Relaxed crystal structures

CuZn2GaTe4 (I-4), no spin, relaxed in r2SCAN:
{"group": "I-4", "cell": {"a": 6.067, "c": 12.141}, "sites": [["Zn", "2a", 0, 0, 0], ["Ga", "2b", 0, 0, 0.5], ["Cu", "2c", 0, 0.5, 0.25], ["Zn", "2d", 0, 0.5, 0.75], ["Te", "8g", 0.2455, 0.256, 0.1282]]}
